Relaxed point defects in CaSe (R-3m)

Each is one defect in a periodic cell, named by the atoms that it adds and removes. Nearby atoms may have rearranged, and its site needn't be the most stable one. Unless it was free, the lattice is the bulk crystal's, which may come from another functional.

One Se vacancy (Ca35Se34, charge +2), relaxed in r2SCAN:
69
Lattice="-8.2846 -7.1747 0 2.0711 -10.762 0 0 -2.3916 17.7702" pbc="T T T"
Se -6.227 -10.754 -0.001
Se -2.058 -10.757 0.001
Se -4.135 -7.188 0.009
Se 0.012 -7.172 0.008
Se -2.08 -3.589 0.007
Ca -6.207 -15.552 1.691
Ca -4.142 -11.962 1.661
Ca 0.006 -11.961 1.681
Ca -6.218 -8.373 1.681
Ca -2.037 -8.362 1.709
Ca -4.147 -4.814 1.706
Ca -0.023 -4.764 1.706
Se -2.13 -13.199 3.487
Se -6.22 -13.075 3.485
Se -4.073 -9.6 3.49
Se -2.069 -5.98 3.544
Se 0.044 -9.599 3.581
Se -6.248 -6.015 3.578
Se 0 -2.347 3.58
Ca -6.214 -15.334 5.166
Ca -0.18 -12.071 5.175
Ca -6.032 -8.475 5.175
Ca -4.143 -11.965 5.288
Ca -2.023 -8.371 5.291
Ca -4.163 -4.822 5.292
Ca -0.021 -4.752 5.294
Se -4.192 -14.403 7.096
Se -2.008 -10.781 7.093
Se -6.232 -10.694 7.094
Se -4.194 -7.198 7.093
Se 0.052 -7.216 7.096
Se -2.066 -3.533 7.093
Ca -4.144 -11.959 8.901
Ca -2.03 -8.37 8.9
Ca -4.161 -4.822 8.899
Ca -0.023 -4.748 8.897
Ca -6.215 -15.334 9.018
Ca -0.186 -12.071 9.014
Ca -6.029 -8.473 9.014
Se -4.184 -16.771 10.611
Se 0.047 -9.594 10.608
Se -2.067 -5.979 10.649
Se -0.001 -2.342 10.61
Se -2.134 -13.197 10.707
Se -6.219 -13.079 10.707
Se -4.076 -9.598 10.706
Ca -6.21 -15.553 12.511
Ca -2.08 -15.58 12.481
Ca -4.142 -11.959 12.531
Ca 0.005 -11.954 12.512
Ca -6.22 -8.37 12.513
Ca -2.037 -8.363 12.483
Ca -0.024 -4.76 12.482
Se -0.012 -14.35 14.24
Se -4.135 -7.183 14.242
Se 0.005 -7.17 14.241
Se -6.213 -17.935 14.257
Se -4.141 -14.366 14.253
Se -6.227 -10.761 14.252
Se -2.06 -10.752 14.255
Ca -6.213 -15.538 16.049
Ca -2.071 -15.55 16.042
Ca -4.141 -11.963 16.047
Ca -0.003 -11.957 16.042
Ca -6.201 -8.38 16.041
Ca -2.066 -8.368 16.045
Ca -0.012 -4.787 16.035
Se -4.144 -16.762 17.767
Se 2.071 -13.151 17.768

One Se vacancy (Ca35Se34, charge +1, atomic moments summing to 0.2 μB), relaxed in r2SCAN:
69
Lattice="-8.2846 -7.1747 0 2.0711 -10.762 0 0 -2.3916 17.7702" pbc="T T T"
Se -4.139 -14.357 -0.002
Se -2.066 -10.761 0
Se -4.138 -7.181 -0.001
Se 0.004 -7.174 0.002
Se -2.075 -3.59 0.001
Ca -6.209 -15.551 1.702
Ca -4.142 -11.96 1.7
Ca 0.005 -11.959 1.702
Ca -6.214 -8.371 1.702
Ca -2.059 -8.367 1.718
Ca -4.142 -4.797 1.718
Ca -0.008 -4.779 1.717
Se -2.085 -13.166 3.513
Se -6.215 -13.138 3.513
Se -4.124 -9.576 3.515
Se 0.02 -9.579 3.543
Se -6.229 -5.991 3.542
Se -2.069 -5.981 3.532
Se 0.002 -2.374 3.543
Ca -6.214 -15.467 5.253
Ca -4.144 -11.96 5.301
Ca -0.067 -12.002 5.253
Ca -6.144 -8.408 5.253
Ca -2.051 -8.374 5.301
Ca -4.151 -4.8 5.301
Ca -0.008 -4.77 5.301
Se -4.17 -14.381 7.097
Se -2.036 -10.776 7.097
Se -6.228 -10.726 7.096
Se -4.169 -7.183 7.096
Se 0.026 -7.201 7.096
Se -2.061 -3.559 7.097
Ca -6.216 -15.466 8.939
Ca -4.145 -11.958 8.892
Ca -0.068 -12.001 8.939
Ca -6.144 -8.408 8.939
Ca -2.054 -8.373 8.893
Ca -4.15 -4.801 8.892
Ca -0.007 -4.77 8.892
Se -4.159 -16.753 10.649
Se 0.019 -9.579 10.65
Se 0.002 -2.373 10.648
Se -2.085 -13.167 10.679
Se -6.215 -13.138 10.682
Se -4.126 -9.574 10.679
Se -2.069 -5.981 10.663
Ca -6.212 -15.553 12.487
Ca -2.074 -15.561 12.471
Ca -4.141 -11.959 12.488
Ca 0.005 -11.957 12.486
Ca -6.217 -8.371 12.487
Ca -2.058 -8.369 12.472
Ca -0.009 -4.776 12.472
Se -4.142 -14.356 14.249
Se -0.006 -14.35 14.246
Se -4.14 -7.181 14.248
Se 0.003 -7.174 14.246
Se -6.213 -17.938 14.253
Se -6.218 -10.763 14.251
Se -2.067 -10.76 14.251
Ca -6.212 -15.545 16.046
Ca -2.072 -15.547 16.041
Ca -4.141 -11.963 16.043
Ca 0 -11.957 16.044
Ca -6.21 -8.374 16.043
Ca -2.066 -8.371 16.042
Ca -0.006 -4.786 16.038
Se -6.22 -13.152 17.768
Se 0.001 -2.394 17.766

One Ca vacancy (Ca34Se35, charge -2), relaxed in r2SCAN:
69
Lattice="-8.2846 -7.1747 0 2.0711 -10.762 0 0 -2.3916 17.7702" pbc="T T T"
Se -6.214 -17.928 0.008
Se -2.072 -10.761 -0.002
Ca -4.157 -11.964 1.732
Ca 0.002 -11.944 1.735
Ca -6.211 -8.364 1.731
Ca -2.059 -8.37 1.73
Ca -4.158 -4.786 1.728
Ca 0.012 -4.791 1.729
Ca -6.214 -15.542 1.807
Se -6.212 -13.158 3.533
Se -2.061 -13.149 3.478
Se -4.14 -9.564 3.495
Se 0.001 -9.559 3.53
Se -6.217 -5.98 3.527
Se -2.08 -5.97 3.477
Se -0.002 -2.402 3.478
Ca -4.123 -11.966 5.313
Ca 0.008 -11.966 5.32
Ca -6.231 -8.381 5.316
Ca -2.073 -8.348 5.316
Ca -4.139 -4.769 5.319
Ca -0.014 -4.784 5.319
Ca -6.211 -15.546 5.6
Se -6.218 -18.051 7.029
Se -4.041 -14.289 7.028
Se -0.098 -7.115 7.029
Se -6.2 -10.773 7.084
Se -2.072 -10.745 7.085
Se -4.159 -7.181 7.086
Se -2.071 -3.587 7.108
Ca -2.146 -15.547 8.882
Ca -4.176 -12.019 8.885
Ca 0.031 -11.893 8.882
Ca -1.998 -8.369 8.883
Ca -6.253 -8.309 8.883
Ca 0.038 -4.845 8.883
Se -4.045 -16.8 10.736
Se -2.073 -13.171 10.681
Se -6.211 -13.04 10.737
Se -4.145 -9.563 10.659
Se -0.104 -9.624 10.739
Se -2.057 -5.972 10.68
Se -0.014 -2.381 10.679
Ca -6.217 -15.546 12.165
Ca -4.154 -11.946 12.444
Ca -6.202 -8.366 12.447
Ca -2.077 -8.383 12.447
Ca 0.016 -4.771 12.449
Ca -2.072 -15.565 12.45
Ca -0.019 -11.95 12.451
Se -6.217 -17.932 14.235
Se -4.148 -14.351 14.235
Se 0.003 -7.172 14.237
Se -0.002 -14.35 14.271
Se -2.083 -10.766 14.286
Se -6.213 -10.75 14.288
Se -4.134 -7.183 14.289
Ca -6.215 -15.547 15.958
Ca -2.087 -15.541 16.034
Ca -4.144 -11.969 16.031
Ca 0.011 -11.949 16.034
Ca -6.227 -8.36 16.037
Ca -2.055 -8.368 16.037
Ca -0.002 -4.79 16.034
Se -4.162 -16.739 17.768
Se -6.214 -13.161 17.756
Se -4.141 -9.567 17.766
Se 0.019 -9.567 17.768
Se -2.074 -5.976 17.768

One Ca vacancy (Ca34Se35, charge -1, atomic moments summing to 0.6 μB), relaxed in r2SCAN:
69
Lattice="-8.2846 -7.1747 0 2.0711 -10.762 0 0 -2.3916 17.7702" pbc="T T T"
Se -6.214 -17.93 0.006
Se -2.072 -10.761 -0.001
Se -2.074 -3.583 -0.001
Ca -4.156 -11.966 1.723
Ca 0.003 -11.946 1.726
Ca -6.211 -8.363 1.725
Ca -2.058 -8.369 1.724
Ca -4.157 -4.787 1.719
Ca 0.011 -4.792 1.719
Ca -6.213 -15.542 1.796
Se -6.216 -13.157 3.538
Se -2.063 -13.147 3.484
Se -4.141 -9.566 3.499
Se 0.002 -9.558 3.536
Se -6.219 -5.975 3.537
Se -2.081 -5.965 3.484
Se -0.003 -2.403 3.484
Ca -4.13 -11.963 5.295
Ca 0.004 -11.963 5.297
Ca -6.227 -8.381 5.297
Ca -2.076 -8.344 5.298
Ca -4.138 -4.768 5.3
Ca -0.014 -4.787 5.302
Ca -6.212 -15.544 5.555
Se -6.217 -18.058 7.033
Se -4.038 -14.298 7.035
Se -0.088 -7.131 7.037
Se -6.201 -10.772 7.088
Se -2.07 -10.757 7.089
Se -4.156 -7.184 7.091
Se -2.057 -3.587 7.112
Ca -2.139 -15.55 8.884
Ca -4.175 -12.016 8.88
Ca 0.03 -11.897 8.886
Ca -2.005 -8.364 8.882
Ca -6.251 -8.31 8.885
Ca 0.036 -4.844 8.88
Se -4.056 -16.783 10.728
Se -2.075 -13.157 10.677
Se -6.212 -13.031 10.733
Se -4.158 -9.565 10.654
Se -0.107 -9.618 10.732
Se -2.059 -5.968 10.674
Se -0.013 -2.381 10.676
Ca -6.216 -15.547 12.21
Ca -2.069 -15.569 12.467
Ca -0.013 -11.954 12.47
Ca -4.149 -11.95 12.469
Ca -6.202 -8.363 12.464
Ca -2.078 -8.382 12.465
Ca 0.011 -4.771 12.468
Se -6.214 -17.931 14.229
Se -4.147 -14.356 14.228
Se 0.005 -7.178 14.228
Se -0.003 -14.35 14.267
Se -2.08 -10.766 14.28
Se -6.213 -10.749 14.281
Se -4.134 -7.186 14.281
Ca -6.216 -15.545 15.971
Ca -2.086 -15.543 16.041
Ca -4.146 -11.969 16.039
Ca 0.01 -11.949 16.042
Ca -6.226 -8.359 16.046
Ca -2.056 -8.366 16.046
Ca -0.004 -4.791 16.04
Se -4.161 -16.739 17.768
Se -6.214 -13.158 17.759
Se -4.141 -9.569 17.765
Se 0.018 -9.568 17.768

One interstitial Ca atom (Ca36Se35, charge +1, atomic moments summing to 0.3 μB), relaxed in r2SCAN:
71
Lattice="-8.2846 -7.1747 0 2.0711 -10.762 0 0 -2.3916 17.7702" pbc="T T T"
Se -4.137 -7.157 0.104
Ca -4.16 -11.99 1.647
Ca -6.333 -8.405 1.622
Ca -1.951 -8.423 1.627
Ca -6.243 -15.483 1.656
Ca 0.008 -11.939 1.675
Ca 0.051 -4.756 1.653
Ca -4.128 -4.639 1.655
Se -4.282 -16.64 3.462
Se -6.201 -13.127 3.515
Se -2.075 -13.05 3.492
Se -4.16 -9.693 3.46
Se 0.063 -9.573 3.494
Se -1.915 -5.897 3.465
Se -0.048 -2.414 3.492
Ca -4.141 -7.149 4.1
Ca -6.199 -15.486 5.318
Ca -4.182 -11.949 5.324
Ca 0.01 -11.943 5.295
Ca 0.032 -4.801 5.321
Ca -1.743 -8.551 5.421
Ca -6.543 -8.537 5.419
Ca -4.129 -4.387 5.396
Se -4.141 -7.151 6.911
Se -6.251 -17.886 7.123
Se -4.161 -14.307 7.133
Se -6.218 -10.772 7.139
Se -2.074 -10.793 7.121
Se 0.031 -7.149 7.14
Se -2.021 -3.545 7.117
Ca -6.211 -15.516 8.933
Ca -2.059 -15.507 8.907
Ca -4.141 -11.942 8.934
Ca 0.003 -11.937 8.92
Ca -2.066 -8.357 8.917
Ca -6.223 -8.343 8.916
Ca 0.004 -4.76 8.931
Se -4.125 -16.723 10.651
Se -6.211 -13.128 10.687
Se -2.067 -13.136 10.676
Se -4.141 -9.531 10.653
Se -0.004 -9.541 10.675
Se -2.08 -5.965 10.651
Se 0.009 -2.365 10.675
Ca -6.211 -15.522 12.47
Ca -2.069 -15.523 12.466
Ca -4.138 -11.933 12.477
Ca 0.002 -11.932 12.468
Ca -6.21 -8.35 12.474
Ca -2.07 -8.345 12.474
Ca 0.003 -4.76 12.47
Se -6.204 -17.922 14.233
Se -4.136 -14.321 14.231
Se 0.001 -14.328 14.222
Se -6.203 -10.738 14.247
Se -2.076 -10.73 14.245
Se -4.142 -7.161 14.241
Se -0.006 -7.154 14.233
Ca -6.207 -15.529 15.994
Ca -2.063 -15.534 16.007
Ca -4.13 -11.93 16.037
Ca -0.003 -11.945 15.999
Ca -6.198 -8.365 16.04
Ca -2.085 -8.348 16.041
Ca -0.006 -4.764 16.003
Se -4.148 -16.722 17.722
Se -2.067 -13.158 17.737
Se -6.205 -13.139 17.719
Se 2.051 -13.118 17.732
Se 0.007 -9.535 17.717
Se -2.049 -5.943 17.738

Se in place of one Ca atom (Ca34Se36, charge -2), loosely relaxed in r2SCAN:
70
Lattice="-8.2846 -7.1747 0 2.0711 -10.762 0 0 -2.3916 17.7702" pbc="T T T"
Se -6.211 -17.927 0.008
Se -4.164 -14.34 -0.002
Se -2.067 -3.576 -0.001
Ca -4.142 -11.958 1.724
Ca 0.013 -11.937 1.728
Ca -6.192 -8.355 1.713
Ca -2.041 -8.353 1.723
Ca -4.145 -4.776 1.72
Ca 0.029 -4.781 1.71
Ca -6.2 -15.532 1.799
Se 0.024 -2.383 3.436
Se -6.188 -13.136 3.51
Se -2.046 -13.141 3.468
Se -4.109 -9.565 3.469
Se 0.015 -9.553 3.507
Se -6.187 -5.966 3.504
Se -2.065 -5.947 3.45
Ca -4.099 -11.962 5.311
Ca 0.025 -11.962 5.297
Ca -6.155 -8.386 5.267
Ca -2.055 -8.331 5.288
Ca -4.108 -4.754 5.314
Ca 0.01 -4.711 5.27
Ca -6.184 -15.531 5.538
Se -6.141 -18.093 6.888
Se -0.092 -7.027 6.885
Se -4.031 -14.292 7.029
Se -6.166 -10.754 7.075
Se -2.051 -10.73 7.076
Se -4.117 -7.164 7.078
Se -2.043 -3.561 7.105
Ca -2.11 -15.532 8.875
Ca -4.145 -12.001 8.875
Ca 0.08 -11.839 8.868
Ca -6.233 -8.281 8.854
Ca -1.938 -8.348 8.873
Ca 0.078 -4.848 8.851
Se 0.816 -9.078 9.406
Se -4.149 -9.531 10.65
Se -2.05 -13.184 10.68
Se -2.014 -5.953 10.683
Se -0.001 -2.368 10.67
Se -3.975 -16.809 10.758
Se -6.163 -12.972 10.756
Se -0.397 -9.79 11.28
Ca -6.223 -15.549 12.088
Ca -4.109 -11.908 12.444
Ca -6.217 -8.369 12.449
Ca -2.093 -15.538 12.468
Ca -2.283 -8.19 12.547
Ca 0.064 -4.79 12.459
Ca 0.041 -12.214 12.556
Se -6.215 -17.958 14.242
Se -4.141 -14.334 14.23
Se -0.005 -7.158 14.246
Se 0.005 -14.427 14.333
Se -6.2 -10.74 14.294
Se -2.054 -10.743 14.273
Se -4.202 -7.141 14.358
Ca -6.208 -15.543 15.928
Ca -4.127 -11.957 16.019
Ca -2.103 -15.527 16.071
Ca 0.017 -11.937 16.055
Ca -6.243 -8.365 16.058
Ca -2.045 -8.358 16.057
Ca 0.024 -4.802 16.053
Se -6.188 -13.157 17.745
Se -2.062 -13.136 17.765
Se -4.129 -9.562 17.756
Se 0.034 -9.557 17.757

Se in place of one Ca atom (Ca34Se36, charge -4), relaxed in r2SCAN:
70
Lattice="-8.2846 -7.1747 0 2.0711 -10.762 0 0 -2.3916 17.7702" pbc="T T T"
Se 2.064 -10.744 0.036
Se 0.047 -7.174 -0.002
Ca -4.161 -11.972 1.695
Ca 0 -11.936 1.716
Ca -2.028 -8.385 1.695
Ca -6.222 -8.349 1.718
Ca -4.168 -4.791 1.697
Ca 0.043 -4.789 1.709
Ca -6.22 -15.54 1.932
Se -2.045 -13.148 3.336
Se -4.151 -9.505 3.415
Se -2.02 -5.995 3.394
Se -0.014 -2.406 3.45
Se -6.201 -13.105 3.519
Se -0.045 -9.598 3.501
Se -6.178 -6.001 3.515
Ca -4.113 -11.783 5.196
Ca -3.967 -4.869 5.218
Ca -0.08 -12.018 5.308
Ca -6.277 -8.387 5.3
Ca -2.084 -8.382 5.273
Ca -0.005 -4.774 5.311
Ca -6.029 -15.436 6.225
Se -3.549 -14.009 6.582
Se -6.282 -18.208 6.998
Se -0.273 -7.075 6.972
Se -6.206 -10.817 7.075
Se -2.084 -10.689 7.069
Se -4.251 -7.199 7.065
Se -2.035 -3.638 7.108
Ca -2.582 -15.546 8.845
Se -5.487 -15.036 8.91
Ca -4.352 -12.337 8.865
Ca -0.065 -11.964 8.869
Ca -6.302 -8.365 8.922
Ca -2.1 -8.373 8.879
Ca 0.022 -4.909 8.917
Se -2.12 -13.23 10.717
Se -0.218 -9.677 10.732
Se -4.141 -9.627 10.655
Se -2.076 -5.989 10.701
Se -0.109 -2.367 10.699
Se -3.844 -17.087 10.985
Se -6.319 -12.639 11.029
Ca -6.14 -15.46 11.601
Ca -2.112 -8.372 12.449
Ca -2.042 -15.599 12.492
Ca -4.099 -11.908 12.495
Ca -0.045 -11.933 12.465
Ca -6.219 -8.562 12.528
Ca -0.148 -4.726 12.549
Se -4.127 -14.347 14.241
Se -6.228 -17.995 14.255
Se -0.05 -14.324 14.345
Se -2.071 -10.75 14.327
Se -0.049 -7.156 14.263
Se -6.228 -10.785 14.41
Se -4.144 -7.217 14.361
Ca -6.227 -15.562 15.846
Ca -2.119 -15.559 16.047
Ca -4.14 -11.983 16.041
Ca 0.028 -11.935 16.057
Ca -6.247 -8.364 16.071
Ca -2.045 -8.363 16.052
Ca -0.017 -4.8 16.07
Se -6.21 -13.169 17.739
Se -2.075 -13.155 17.746
Se -4.199 -16.744 17.767
Se -4.134 -9.579 17.767
Se -2.077 -5.98 17.768

Se in place of one Ca atom (Ca34Se36, charge -1, atomic moments summing to 0.6 μB), relaxed in r2SCAN:
70
Lattice="-8.2846 -7.1747 0 2.0711 -10.762 0 0 -2.3916 17.7702" pbc="T T T"
Se -6.206 -17.923 0.013
Se -4.15 -14.34 0.007
Se -2.057 -10.742 -0.001
Se 0.031 -7.161 0.004
Se -2.059 -3.575 0.009
Ca -4.139 -11.956 1.723
Ca 0.015 -11.935 1.728
Ca -6.196 -8.357 1.717
Ca -2.041 -8.355 1.727
Ca -4.135 -4.777 1.728
Ca 0.026 -4.775 1.723
Ca -6.201 -15.535 1.782
Se -6.2 -13.144 3.525
Se -2.051 -13.142 3.478
Se -4.118 -9.564 3.487
Se 0.018 -9.554 3.528
Se -6.193 -5.972 3.522
Se -2.054 -5.96 3.493
Se 0.019 -2.374 3.486
Ca -4.121 -11.971 5.306
Ca -0.012 -11.966 5.288
Ca -6.154 -8.387 5.277
Ca -2.071 -8.364 5.288
Ca -4.117 -4.759 5.313
Ca 0.015 -4.717 5.283
Ca -6.157 -15.515 5.464
Se -6.179 -18.051 6.964
Se -4.048 -14.304 7.025
Se -0.075 -7.086 6.978
Se -2.09 -10.757 7.074
Se -6.196 -10.747 7.088
Se -4.135 -7.176 7.084
Se -2.049 -3.589 7.104
Ca -2.139 -15.546 8.882
Ca -4.185 -12.031 8.881
Ca -0.01 -11.939 8.853
Ca -2.048 -8.386 8.866
Ca -6.222 -8.309 8.892
Ca 0.052 -4.81 8.891
Se 0.886 -9.095 9.007
Se -2.055 -13.16 10.681
Se -4.13 -9.551 10.66
Se -2.033 -5.976 10.67
Se -0.021 -2.353 10.666
Se -4.021 -16.802 10.755
Se -6.202 -13.02 10.75
Se -0.162 -9.638 11.091
Ca -6.125 -15.489 12.255
Ca -2.068 -15.552 12.464
Ca 0.023 -12.11 12.54
Ca -4.134 -11.917 12.451
Ca -6.215 -8.364 12.465
Ca -2.206 -8.249 12.536
Ca 0.04 -4.777 12.466
Se -6.207 -17.934 14.247
Se -4.126 -14.33 14.242
Se 0.008 -14.387 14.303
Se -6.2 -10.739 14.289
Se -2.049 -10.739 14.25
Se -4.167 -7.151 14.327
Se 0.008 -7.154 14.252
Ca -6.205 -15.539 15.975
Ca -4.125 -11.946 16.032
Ca -2.082 -15.529 16.068
Ca 0.023 -11.931 16.056
Ca -6.229 -8.359 16.058
Ca -2.04 -8.357 16.06
Ca 0.023 -4.789 16.054
Se -6.192 -13.151 17.759
Se -4.125 -9.557 17.768

Se in place of one Ca atom (Ca34Se36, charge -3, atomic moments summing to 0.6 μB), loosely relaxed in r2SCAN:
70
Lattice="-8.2846 -7.1747 0 2.0711 -10.762 0 0 -2.3916 17.7702" pbc="T T T"
Se -4.193 -14.362 -0.001
Se 2.057 -10.756 0.028
Se 0.033 -7.185 0.001
Se -2.082 -3.595 0.005
Ca -4.164 -11.989 1.71
Ca -0.007 -11.947 1.733
Ca -6.227 -8.362 1.719
Ca -2.039 -8.397 1.704
Ca -4.173 -4.798 1.706
Ca 0.032 -4.8 1.715
Ca -6.221 -15.554 1.892
Se -2.051 -13.16 3.411
Se -4.164 -9.542 3.438
Se -2.039 -6.005 3.401
Se -6.214 -13.143 3.545
Se -0.024 -9.589 3.537
Se -6.194 -6.007 3.518
Se -0.017 -2.41 3.464
Ca -4.118 -11.847 5.223
Ca -3.978 -4.887 5.23
Ca -0.036 -12.001 5.326
Ca -6.276 -8.377 5.308
Ca -2.121 -8.398 5.273
Ca -0.027 -4.767 5.309
Ca -6.184 -15.457 5.964
Se -3.693 -14.16 6.655
Se -6.255 -18.128 7.034
Se -0.312 -7.081 6.952
Se -6.206 -10.803 7.064
Se -2.093 -10.735 7.083
Se -4.238 -7.203 7.08
Se -2.056 -3.622 7.126
Se -5.508 -14.687 8.777
Ca -2.408 -15.529 8.872
Ca -4.25 -12.146 8.884
Ca -0.017 -11.952 8.882
Ca -6.284 -8.382 8.906
Ca -2.084 -8.378 8.875
Ca 0.082 -4.946 8.906
Se -2.093 -13.207 10.718
Se -4.14 -9.615 10.666
Se -0.155 -9.646 10.718
Se -2.081 -5.986 10.679
Se -0.069 -2.392 10.694
Se -3.913 -17.017 10.885
Se -6.304 -12.753 11.033
Ca -6.142 -15.496 11.816
Ca -2.086 -8.376 12.449
Ca -2.055 -15.603 12.48
Ca -4.1 -11.92 12.508
Ca -0.027 -11.936 12.46
Ca -6.214 -8.507 12.507
Ca -0.139 -4.732 12.541
Se -6.224 -17.971 14.236
Se -4.14 -14.365 14.23
Se -0.052 -14.333 14.33
Se -2.07 -10.76 14.316
Se -4.144 -7.215 14.33
Se -0.036 -7.17 14.256
Se -6.231 -10.776 14.377
Ca -6.23 -15.565 15.883
Ca -2.116 -15.567 16.047
Ca -4.148 -11.987 16.042
Ca -2.053 -8.371 16.048
Ca 0.02 -11.945 16.051
Ca -6.246 -8.371 16.061
Ca -0.016 -4.806 16.066
Se -6.213 -13.18 17.75
Se -2.08 -13.168 17.759
Se -4.139 -9.585 17.767

Ca in place of one Se atom (Ca36Se34, charge +2), loosely relaxed in r2SCAN:
70
Lattice="-8.2846 -7.1747 0 2.0711 -10.762 0 0 -2.3916 17.7702" pbc="T T T"
Se -6.242 -10.742 0.014
Se -8.282 -7.177 0.013
Se 0.005 -7.151 -0.001
Se -2.056 -3.571 0.02
Ca -6.208 -15.53 1.686
Ca -4.164 -11.96 1.662
Ca 0.01 -11.94 1.69
Ca -6.216 -8.361 1.697
Ca -2.059 -8.353 1.677
Ca -4.142 -4.792 1.67
Ca -0.004 -4.777 1.722
Se -2.151 -13.177 3.444
Se -6.237 -13.171 3.518
Se -4.055 -9.599 3.465
Se 0.004 -9.527 3.481
Se -2.081 -5.953 3.517
Se -6.193 -5.949 3.481
Se 0.006 -2.258 3.829
Ca -0.382 -11.832 5.131
Ca -5.823 -8.25 5.142
Ca -6.191 -15.617 5.302
Ca -4.209 -11.99 5.255
Ca -1.997 -8.329 5.281
Ca -0.009 -4.869 5.258
Ca -4.168 -4.742 5.26
Se -4.162 -14.352 7.094
Se -6.18 -10.694 7.095
Se -2.199 -10.72 7.095
Se 0.058 -7.189 7.095
Se -4.02 -7.085 7.096
Se -2.132 -3.504 7.095
Ca -0.006 -1.759 7.073
Ca -6.192 -15.618 8.889
Ca -2.097 -15.504 8.929
Ca -4.205 -11.989 8.935
Ca -1.998 -8.328 8.911
Ca -0.007 -4.864 8.932
Ca -5.836 -8.252 9.048
Ca -0.371 -11.833 9.058
Se 0.004 -2.261 10.371
Se -4.122 -16.71 10.713
Se -6.237 -13.17 10.672
Se -2.149 -13.175 10.746
Se -4.057 -9.596 10.726
Se 0.003 -9.526 10.712
Se -2.08 -5.952 10.673
Ca -2.069 -15.555 12.521
Ca -6.21 -15.527 12.505
Ca -4.167 -11.958 12.526
Ca 0.008 -11.939 12.503
Ca -6.22 -8.365 12.493
Ca -2.059 -8.351 12.516
Ca -0.006 -4.77 12.467
Se -6.213 -17.938 14.237
Se 0.012 -14.33 14.233
Se -6.239 -10.747 14.235
Se -4.147 -14.344 14.275
Se -2.065 -10.759 14.265
Se -4.148 -7.175 14.262
Se 0.002 -7.146 14.253
Ca -6.221 -15.535 16.041
Ca -2.066 -15.539 16.047
Ca 0.001 -11.946 16.048
Ca -6.218 -8.367 16.039
Ca -2.069 -8.362 16.047
Ca -0.009 -4.771 16.035
Ca -4.143 -11.952 16.052
Se -4.146 -16.74 17.748
Se -2.062 -13.152 17.763
Se -4.15 -9.567 17.762

Ca in place of one Se atom (Ca36Se34, charge +4), loosely relaxed in r2SCAN:
70
Lattice="-8.2846 -7.1747 0 2.0711 -10.762 0 0 -2.3916 17.7702" pbc="T T T"
Se -6.258 -10.74 0.023
Se -2.067 -3.571 0.033
Se -0.001 -0.018 0.029
Ca -6.199 -15.545 1.646
Ca -4.159 -11.962 1.6
Ca -0.03 -4.837 1.637
Ca -0.022 -11.925 1.661
Ca -6.198 -8.353 1.674
Ca -2.033 -8.359 1.66
Ca -4.155 -4.816 1.652
Se -2.202 -13.218 3.406
Se -3.991 -9.633 3.429
Se -6.25 -13.062 3.46
Se 0.039 -9.535 3.539
Se -6.222 -5.966 3.537
Se -2.076 -5.939 3.514
Se 0.006 -2.11 4.098
Ca -6.193 -15.345 5.142
Ca -0.482 -11.912 5.071
Ca -5.714 -8.336 5.087
Ca -4.191 -11.983 5.234
Ca -0.034 -4.859 5.232
Ca -4.178 -4.758 5.245
Ca -1.973 -8.312 5.259
Se -4.2 -14.387 7.093
Se -6.126 -10.671 7.093
Se -2.111 -10.702 7.092
Se 0.085 -7.206 7.094
Se -4.089 -7.09 7.093
Se -2.167 -3.491 7.093
Ca -0.006 -1.873 7.097
Ca -2.109 -15.52 8.943
Ca -1.975 -8.314 8.927
Ca -6.194 -15.346 9.048
Ca -4.19 -11.984 8.954
Ca -0.036 -4.86 8.958
Ca -0.487 -11.911 9.121
Ca -5.711 -8.334 9.105
Se 0.005 -2.106 10.084
Se -4.151 -16.728 10.656
Se -6.25 -13.063 10.728
Se 0.038 -9.536 10.652
Se -2.079 -5.942 10.673
Se -2.206 -13.221 10.787
Se -3.99 -9.634 10.762
Ca -2.086 -15.582 12.539
Ca -6.201 -15.549 12.545
Ca -0.025 -11.926 12.533
Ca -6.192 -8.356 12.524
Ca -2.03 -8.359 12.534
Ca -0.034 -4.842 12.549
Ca -4.167 -11.96 12.586
Se -6.212 -17.961 14.221
Se 0.008 -14.338 14.215
Se -6.262 -10.749 14.23
Se -4.15 -14.36 14.283
Se -2.064 -10.761 14.271
Se -4.141 -7.192 14.259
Se 0.008 -7.173 14.273
Ca -6.21 -15.549 16.045
Ca -2.065 -15.549 16.041
Ca 0.004 -11.967 16.037
Ca -6.219 -8.384 16.041
Ca -4.154 -11.961 16.054
Ca -2.076 -8.374 16.05
Ca -0.018 -4.775 16.054
Se -4.144 -16.76 17.741
Se -2.058 -13.152 17.751
Se -4.146 -9.584 17.768
Se 0.013 -9.573 17.752
